Relaxed structures: BaPbF6

Films of BaPbF6 with (11-20) faces were cut to different thicknesses. Each has the bulk's composition, and bare surfaces. The in-plane lattice was held at the bulk's, and all atoms relaxed.

BaPbF6 (R-3), relaxed in HSE06 (VASP):
{"group": "R-3", "cell": {"a": 7.534, "c": 7.591}, "sites": [["Ba", "3a", 0, 0, 0], ["F", "18f", 0.0692, 0.2377, 0.6737], ["Pb", "3b", 0, 0, 0.5]]}

The (11-20) surface of BaPbF6 (R-3), 3.7 Å film, relaxed in r2SCAN (VASP):
8
Lattice="4.9655 0.0085 0 -1.1863 6.4862 0 0 0 16.0997" pbc="T T F"
F 0.291 5.366 6.612
F 3.94 0.812 6.822
F 1.582 1.897 7.714
Pb 2.483 0.004 8.05
Ba -0.593 3.243 8.05
F 2.197 4.598 8.385
F -0.16 5.683 9.277
F 3.489 1.128 9.488

The (11-20) surface of BaPbF6 (R-3), 3.7 Å film, relaxed in PBEsol (Quantum ESPRESSO):
8
Lattice="4.977 -0.0035 0 -1.2047 6.4862 0 0 0 16.0997" pbc="T T F"
F 3.777 0.944 6.718
F 0.139 5.431 6.659
F 1.516 1.875 7.931
Pb 2.489 -0.002 8.05
Ba -0.602 3.243 8.05
F 2.256 4.607 8.168
F 3.633 1.051 9.441
F -0.005 5.538 9.382

The (11-20) surface of BaPbF6 (R-3), 3.7 Å film, relaxed in HSE06 (VASP) (doubtful):
8
Lattice="5.0329 -0.001 0 -1.215 6.5622 0 0 0 16.0997" pbc="T T F"
F 3.681 1.034 6.699
F 0.144 5.522 6.694
Pb 2.516 -0.001 8.05
F 1.436 1.799 8.045
Ba -0.607 3.281 8.05
F 2.382 4.763 8.055
F 3.673 1.039 9.405
F 0.137 5.527 9.401

The (11-20) surface of BaPbF6 (R-3), 7.4 Å film, relaxed in r2SCAN (VASP):
16
Lattice="4.9655 0.0085 0 -1.1863 6.4862 0 0 0 19.8138" pbc="T T F"
F 0.233 5.338 6.502
F 4.076 0.837 6.817
F 1.708 1.96 7.531
Pb 2.469 0.033 7.822
Ba -0.536 3.242 8.24
F 2.124 4.65 8.296
F -0.26 5.925 9.126
F 3.448 0.914 9.486
F 0.924 2.338 10.328
F 3.446 3.813 10.688
F 1.062 5.088 11.518
Ba 4.909 0.009 11.573
Pb 1.903 3.219 11.991
F 2.664 1.292 12.283
F 0.296 2.414 12.996
F 2.953 4.4 13.312

The (11-20) surface of BaPbF6 (R-3), 7.4 Å film, relaxed in PBEsol (Quantum ESPRESSO):
16
Lattice="4.977 -0.0035 0 -1.2047 6.4862 0 0 0 19.8138" pbc="T T F"
F 0.11 5.348 6.517
F 3.977 0.933 6.704
F 1.627 1.925 7.613
Pb 2.474 0.017 7.776
F 2.162 4.631 8.12
Ba -0.561 3.243 8.256
F -0.163 5.844 9.188
F 3.539 0.863 9.414
F 0.835 2.376 10.4
F 3.333 3.882 10.626
Ba 4.935 -0.003 11.557
F 1.008 5.095 11.694
Pb 1.901 3.222 12.038
F 2.748 1.315 12.201
F 0.397 2.307 13.11
F 3.06 4.378 13.297

The (11-20) surface of BaPbF6 (R-3), 7.4 Å film, relaxed in HSE06 (VASP):
16
Lattice="5.0329 -0.001 0 -1.215 6.5622 0 0 0 19.8138" pbc="T T F"
F 3.824 1.048 6.58
F 0.031 5.474 6.56
Pb 1.298 6.56 7.734
F 1.539 1.832 7.786
F 2.277 4.731 7.858
Ba -0.601 3.278 8.251
F 3.704 0.775 9.288
F 0.059 5.813 9.261
F 0.722 2.505 10.525
F 3.152 4.029 10.553
Ba 5.027 0.002 11.562
F 2.887 1.448 12.028
F 0.933 5.111 11.956
Pb 1.913 3.282 12.08
F 0.601 2.232 13.234
F 3.18 4.368 13.254

The (11-20) surface of BaPbF6 (R-3), 11.1 Å film, relaxed in r2SCAN (VASP):
24
Lattice="4.9655 0.0085 0 -1.1863 6.4862 0 0 0 23.5279" pbc="T T F"
F 0.251 5.368 6.543
F 4.066 0.796 6.878
F 1.715 1.975 7.504
Pb 2.449 0.049 7.92
Ba -0.572 3.256 8.133
F 2.074 4.637 8.373
F -0.318 5.953 9.164
F 3.425 0.98 9.542
F 0.89 2.312 10.194
F 3.569 3.837 10.671
F 1.235 5.167 11.325
Ba 0 0 11.764
Pb 1.89 3.247 11.764
F 2.545 1.328 12.203
F 0.21 2.658 12.857
F 2.889 4.183 13.334
F 0.354 5.515 13.986
F 4.098 0.542 14.364
F 1.705 1.858 15.155
Ba 4.351 3.239 15.395
Pb 1.33 6.446 15.607
F 2.065 4.52 16.024
F -0.287 5.698 16.65
F 3.528 1.127 16.984

The (11-20) surface of BaPbF6 (R-3), 11.1 Å film, relaxed in PBEsol (Quantum ESPRESSO):
24
Lattice="4.977 -0.0035 0 -1.2047 6.4862 0 0 0 23.5279" pbc="T T F"
F 0.183 5.347 6.549
F 4.016 0.839 6.815
F 1.666 1.956 7.526
Pb 2.446 0.035 7.895
Ba -0.589 3.25 8.139
F 2.083 4.622 8.304
F -0.299 5.914 9.189
F 3.464 0.96 9.504
F 0.851 2.315 10.206
F 3.547 3.853 10.649
F 1.228 5.174 11.372
Ba 0 0 11.764
Pb 1.886 3.241 11.764
F 2.544 1.309 12.156
F 0.225 2.629 12.879
F 2.922 4.167 13.322
F 0.308 5.523 14.024
F 4.071 0.569 14.339
F 1.69 1.861 15.224
Ba 4.362 3.233 15.389
Pb 1.326 6.448 15.633
F 2.106 4.526 16.002
F -0.244 5.644 16.713
F 3.589 1.135 16.979

The (11-20) surface of BaPbF6 (R-3), 11.1 Å film, relaxed in HSE06 (VASP):
24
Lattice="5.0329 -0.001 0 -1.215 6.5622 0 0 0 23.5279" pbc="T T F"
F 0.107 5.463 6.52
F 3.888 0.936 6.637
F 1.563 1.911 7.554
Pb 2.458 0.044 7.793
Ba 4.41 3.3 8.069
F 2.171 4.751 8.078
F -0.157 5.958 9.19
F 3.554 0.924 9.345
F 0.795 2.446 10.241
F 3.462 3.945 10.568
F 1.197 5.196 11.518
Ba 0 0 11.764
Pb 1.909 3.281 11.764
F 2.621 1.365 12.01
F 0.356 2.616 12.96
F 3.023 4.115 13.287
F 0.264 5.637 14.183
F 3.975 0.603 14.337
F 1.647 1.81 15.45
Ba -0.592 3.262 15.459
Pb 1.36 6.517 15.735
F 2.254 4.65 15.974
F -0.07 5.625 16.891
F 3.711 1.098 17.008
